Relaxed structures from a DFT study of Ta(NH)Cl5 adsorbed on N-terminated ε-TaN(10-11)

They can include metastable forms and reference structures, such as a clean host or a free molecule. Learned potentials proposed many of the starting structures, and made any amorphous part.

A slab (Cl5HN49Ta49), relaxed in rev-vdW-DF2 with the first 56 atoms held:
104
Lattice="10.7408 0 0 0 10.4199 0 0 0 27.5" pbc="T T F"
N 3.712 1.023 6
N 9.083 3.628 6
N 3.712 6.233 6
N 9.083 8.838 6
Ta 5.541 0 6.553
Ta 0.17 2.605 6.553
Ta 5.541 5.21 6.553
Ta 0.17 7.815 6.553
Ta 2.224 0 6.961
N 7.594 0.559 6.961
Ta 7.594 2.605 6.961
N 2.224 3.164 6.961
Ta 2.224 5.21 6.961
N 7.594 5.769 6.961
Ta 7.594 7.815 6.961
N 2.224 8.374 6.961
Ta 9.648 0 7.369
Ta 4.277 2.605 7.369
Ta 9.648 5.21 7.369
Ta 4.277 7.815 7.369
N 0.735 1.023 7.922
N 6.106 3.628 7.922
N 0.735 6.233 7.922
N 6.106 8.838 7.922
N 5.292 1.023 8.447
N 10.662 3.628 8.447
N 5.292 6.233 8.447
N 10.662 8.838 8.447
Ta 7.12 0 9
Ta 1.75 2.605 9
Ta 7.12 5.21 9
Ta 1.75 7.815 9
Ta 3.803 0 9.408
N 9.174 0.559 9.408
Ta 9.174 2.605 9.408
N 3.803 3.164 9.408
Ta 3.803 5.21 9.408
N 9.174 5.769 9.408
Ta 9.174 7.815 9.408
N 3.803 8.374 9.408
Ta 0.486 0 9.816
Ta 5.857 2.605 9.816
Ta 0.486 5.21 9.816
Ta 5.857 7.815 9.816
N 2.315 1.023 10.369
N 7.685 3.628 10.369
N 2.315 6.233 10.369
N 7.685 8.838 10.369
N 6.872 1.023 10.894
N 1.501 3.628 10.894
N 6.872 6.233 10.894
N 1.501 8.838 10.894
Ta 8.7 0 11.447
Ta 3.33 2.605 11.447
Ta 8.7 5.21 11.447
Ta 3.33 7.815 11.447
N 5.392 3.166 11.844
Ta 5.389 5.207 11.845
N 0.006 5.749 11.849
Ta 0.02 7.792 11.837
Ta 5.393 10.411 11.846
N 10.738 0.558 11.865
Ta 0.01 2.596 11.857
N 5.391 8.375 11.86
Ta 2.056 -0.001 12.258
Ta 7.451 2.604 12.288
Ta 2.067 5.205 12.251
Ta 7.454 7.817 12.267
N 3.903 1.021 12.777
N 9.254 3.613 12.817
N 3.898 6.236 12.792
N 9.284 8.828 12.802
N 3.051 3.615 13.319
N 3.059 8.829 13.324
N 8.392 0.981 13.434
N 8.432 6.211 13.359
Ta 4.983 2.636 13.913
Ta 10.347 5.174 13.916
Ta 4.985 7.837 13.927
Ta 10.337 10.376 13.955
Ta 1.498 2.627 14.229
Ta 1.531 7.762 14.212
N 1.632 0.608 14.29
N 6.961 3.243 14.278
Ta 6.842 5.234 14.254
N 1.625 5.749 14.304
N 7.002 8.364 14.271
Ta 6.888 10.374 14.467
Ta 3.698 0.076 14.59
Ta 3.712 5.251 14.592
Ta 9.086 7.802 14.695
Ta 8.994 2.6 14.753
N 5.28 1.063 15.129
N 0.014 3.572 15.123
N 0.09 8.709 15.075
N 5.345 6.193 15.157
N 10.026 1.001 15.754
H 0.139 1.301 16.243
Cl 6.518 9.798 16.908
Cl 8.096 2.451 17.119
Cl 8.798 7.774 17.114
Ta 8.872 10.399 17.114
Cl 0.284 9.95 17.993
Cl 8.249 0.197 19.37

A slab (Cl5HN49Ta49), relaxed in rev-vdW-DF2 with the first 56 atoms held:
104
Lattice="10.7408 0 0 0 10.4199 0 0 0 27.5" pbc="T T F"
N 3.712 1.023 6
N 9.083 3.628 6
N 3.712 6.233 6
N 9.083 8.838 6
Ta 5.541 0 6.553
Ta 0.17 2.605 6.553
Ta 5.541 5.21 6.553
Ta 0.17 7.815 6.553
Ta 2.224 0 6.961
N 7.594 0.559 6.961
Ta 7.594 2.605 6.961
N 2.224 3.164 6.961
Ta 2.224 5.21 6.961
N 7.594 5.769 6.961
Ta 7.594 7.815 6.961
N 2.224 8.374 6.961
Ta 9.648 0 7.369
Ta 4.277 2.605 7.369
Ta 9.648 5.21 7.369
Ta 4.277 7.815 7.369
N 0.735 1.023 7.922
N 6.106 3.628 7.922
N 0.735 6.233 7.922
N 6.106 8.838 7.922
N 5.292 1.023 8.447
N 10.662 3.628 8.447
N 5.292 6.233 8.447
N 10.662 8.838 8.447
Ta 7.12 0 9
Ta 1.75 2.605 9
Ta 7.12 5.21 9
Ta 1.75 7.815 9
Ta 3.803 0 9.408
N 9.174 0.559 9.408
Ta 9.174 2.605 9.408
N 3.803 3.164 9.408
Ta 3.803 5.21 9.408
N 9.174 5.769 9.408
Ta 9.174 7.815 9.408
N 3.803 8.374 9.408
Ta 0.486 0 9.816
Ta 5.857 2.605 9.816
Ta 0.486 5.21 9.816
Ta 5.857 7.815 9.816
N 2.315 1.023 10.369
N 7.685 3.628 10.369
N 2.315 6.233 10.369
N 7.685 8.838 10.369
N 6.872 1.023 10.894
N 1.501 3.628 10.894
N 6.872 6.233 10.894
N 1.501 8.838 10.894
Ta 8.7 0 11.447
Ta 3.33 2.605 11.447
Ta 8.7 5.21 11.447
Ta 3.33 7.815 11.447
Ta 0.017 7.806 11.844
Ta 5.389 10.399 11.84
N 0.012 0.551 11.854
Ta 0.02 2.594 11.852
N 5.37 3.167 11.852
Ta 5.381 5.205 11.859
N 0.023 5.764 11.86
N 5.376 8.358 11.853
Ta 7.428 2.605 12.265
Ta 2.083 5.209 12.279
Ta 7.433 7.813 12.258
Ta 2.075 10.414 12.256
N 3.917 1.012 12.806
N 9.272 3.627 12.794
N 3.889 6.225 12.817
N 9.268 8.833 12.793
N 8.413 1.003 13.332
N 8.427 6.222 13.313
N 3.043 3.588 13.442
N 3.057 8.833 13.358
Ta 10.332 0.013 13.926
Ta 4.991 2.566 13.924
Ta 10.352 5.235 13.928
Ta 4.959 7.795 13.928
N 1.592 0.577 14.237
Ta 6.887 5.238 14.233
Ta 6.875 10.369 14.236
Ta 1.45 2.573 14.268
N 7.01 3.216 14.311
N 1.593 5.844 14.252
Ta 1.489 7.835 14.252
N 6.991 8.36 14.315
Ta 9.091 2.647 14.599
Ta 9.091 7.843 14.598
Ta 3.678 0.058 14.68
Ta 3.651 5.238 14.745
N 5.422 0.907 15.111
N 5.394 6.18 15.13
N 10.711 3.589 15.158
N 10.729 8.793 15.153
N 4.627 3.542 15.839
H 5.631 3.718 16.061
Cl 2.837 1.202 16.84
Cl 2.436 4.954 16.945
Ta 4.184 3.283 17.793
Cl 5.837 1.777 18.304
Cl 5.364 5.059 18.635
Cl 2.654 2.967 19.499

A slab (Cl5HN49Ta49), relaxed in rev-vdW-DF2 with the first 56 atoms held:
104
Lattice="10.7408 0 0 0 10.4199 0 0 0 27.5" pbc="T T F"
N 3.712 1.023 6
N 9.083 3.628 6
N 3.712 6.233 6
N 9.083 8.838 6
Ta 5.541 0 6.553
Ta 0.17 2.605 6.553
Ta 5.541 5.21 6.553
Ta 0.17 7.815 6.553
Ta 2.224 0 6.961
N 7.594 0.559 6.961
Ta 7.594 2.605 6.961
N 2.224 3.164 6.961
Ta 2.224 5.21 6.961
N 7.594 5.769 6.961
Ta 7.594 7.815 6.961
N 2.224 8.374 6.961
Ta 9.648 0 7.369
Ta 4.277 2.605 7.369
Ta 9.648 5.21 7.369
Ta 4.277 7.815 7.369
N 0.735 1.023 7.922
N 6.106 3.628 7.922
N 0.735 6.233 7.922
N 6.106 8.838 7.922
N 5.292 1.023 8.447
N 10.662 3.628 8.447
N 5.292 6.233 8.447
N 10.662 8.838 8.447
Ta 7.12 0 9
Ta 1.75 2.605 9
Ta 7.12 5.21 9
Ta 1.75 7.815 9
Ta 3.803 0 9.408
N 9.174 0.559 9.408
Ta 9.174 2.605 9.408
N 3.803 3.164 9.408
Ta 3.803 5.21 9.408
N 9.174 5.769 9.408
Ta 9.174 7.815 9.408
N 3.803 8.374 9.408
Ta 0.486 0 9.816
Ta 5.857 2.605 9.816
Ta 0.486 5.21 9.816
Ta 5.857 7.815 9.816
N 2.315 1.023 10.369
N 7.685 3.628 10.369
N 2.315 6.233 10.369
N 7.685 8.838 10.369
N 6.872 1.023 10.894
N 1.501 3.628 10.894
N 6.872 6.233 10.894
N 1.501 8.838 10.894
Ta 8.7 0 11.447
Ta 3.33 2.605 11.447
Ta 8.7 5.21 11.447
Ta 3.33 7.815 11.447
Ta 5.388 5.201 11.844
Ta 0.019 7.794 11.84
N 0 0.562 11.852
Ta 0.011 2.6 11.859
N 5.393 3.159 11.86
N 0.006 5.753 11.853
N 5.382 8.366 11.854
Ta 5.391 10.409 11.852
Ta 2.058 0 12.264
Ta 7.453 2.604 12.279
Ta 2.062 5.208 12.258
Ta 7.446 7.809 12.257
N 3.901 1.022 12.794
N 9.259 3.619 12.817
N 3.898 6.228 12.793
N 9.287 8.826 12.805
N 3.056 3.617 13.312
N 3.044 8.818 13.332
N 8.414 0.983 13.441
N 8.427 6.228 13.359
Ta 4.981 2.631 13.928
Ta 10.329 5.189 13.928
Ta 4.963 7.828 13.926
Ta 10.361 10.38 13.922
Ta 1.516 2.633 14.232
Ta 1.506 7.764 14.235
N 6.963 8.394 14.237
N 1.639 0.611 14.311
N 6.964 3.238 14.252
Ta 6.859 5.229 14.252
N 1.621 5.754 14.315
Ta 6.819 10.389 14.266
Ta 3.72 0.042 14.599
Ta 3.721 5.238 14.598
Ta 9.023 2.631 14.745
Ta 9.05 7.872 14.681
N 0.023 3.574 15.13
N 0.054 8.722 15.109
N 5.34 0.984 15.157
N 5.359 6.187 15.153
N 9.999 0.936 15.839
H 0.266 1.103 16.056
Cl 7.797 2.317 16.939
Cl 8.226 8.988 16.852
Ta 9.564 0.67 17.793
Cl 0.494 9.599 18.294
Cl 10.725 2.459 18.632
Cl 8.041 0.345 19.503

A slab (Cl5HN49Ta49), relaxed in rev-vdW-DF2 with the first 56 atoms held:
104
Lattice="10.7408 0 0 0 10.4199 0 0 0 27.5" pbc="T T F"
N 3.712 1.023 6
N 9.083 3.628 6
N 3.712 6.233 6
N 9.083 8.838 6
Ta 5.541 0 6.553
Ta 0.17 2.605 6.553
Ta 5.541 5.21 6.553
Ta 0.17 7.815 6.553
Ta 2.224 0 6.961
N 7.594 0.559 6.961
Ta 7.594 2.605 6.961
N 2.224 3.164 6.961
Ta 2.224 5.21 6.961
N 7.594 5.769 6.961
Ta 7.594 7.815 6.961
N 2.224 8.374 6.961
Ta 9.648 0 7.369
Ta 4.277 2.605 7.369
Ta 9.648 5.21 7.369
Ta 4.277 7.815 7.369
N 0.735 1.023 7.922
N 6.106 3.628 7.922
N 0.735 6.233 7.922
N 6.106 8.838 7.922
N 5.292 1.023 8.447
N 10.662 3.628 8.447
N 5.292 6.233 8.447
N 10.662 8.838 8.447
Ta 7.12 0 9
Ta 1.75 2.605 9
Ta 7.12 5.21 9
Ta 1.75 7.815 9
Ta 3.803 0 9.408
N 9.174 0.559 9.408
Ta 9.174 2.605 9.408
N 3.803 3.164 9.408
Ta 3.803 5.21 9.408
N 9.174 5.769 9.408
Ta 9.174 7.815 9.408
N 3.803 8.374 9.408
Ta 0.486 0 9.816
Ta 5.857 2.605 9.816
Ta 0.486 5.21 9.816
Ta 5.857 7.815 9.816
N 2.315 1.023 10.369
N 7.685 3.628 10.369
N 2.315 6.233 10.369
N 7.685 8.838 10.369
N 6.872 1.023 10.894
N 1.501 3.628 10.894
N 6.872 6.233 10.894
N 1.501 8.838 10.894
Ta 8.7 0 11.447
Ta 3.33 2.605 11.447
Ta 8.7 5.21 11.447
Ta 3.33 7.815 11.447
Ta 0.021 2.601 11.85
N 5.378 3.167 11.846
Ta 0.017 7.808 11.844
Ta 5.391 10.397 11.839
N 0.017 0.561 11.859
Ta 5.377 5.206 11.861
N 0.019 5.766 11.858
N 5.375 8.357 11.853
Ta 2.078 0.003 12.268
Ta 7.438 2.604 12.255
Ta 2.074 5.206 12.275
Ta 7.43 7.81 12.26
N 3.922 1.01 12.803
N 9.273 3.625 12.788
N 3.877 6.226 12.818
N 9.271 8.837 12.797
N 8.423 1 13.325
N 8.405 6.213 13.317
N 3.078 3.583 13.376
N 3.054 8.837 13.37
Ta 10.349 0.029 13.934
Ta 5.026 2.542 13.907
Ta 10.326 5.242 13.929
Ta 4.948 7.772 13.932
Ta 6.895 10.353 14.232
N 1.604 0.636 14.252
Ta 1.506 2.632 14.341
N 7.023 3.202 14.281
Ta 6.864 5.226 14.26
N 1.584 5.837 14.261
Ta 1.49 7.829 14.252
N 6.983 8.346 14.318
Ta 9.083 2.645 14.598
Ta 9.092 7.845 14.598
Ta 3.679 0.052 14.703
Ta 3.628 5.16 14.737
N 5.437 0.888 15.096
N 5.349 6.175 15.135
N 10.734 8.793 15.149
N 10.651 3.629 15.168
N 2.383 3.939 16.074
H 1.471 4.392 16.278
Cl 5.057 3.509 16.367
Cl 2.958 0.605 17.025
Ta 2.982 3.19 17.843
Cl 0.947 2.634 18.718
Cl 3.095 5.278 18.792
Cl 4.615 2.326 19.265
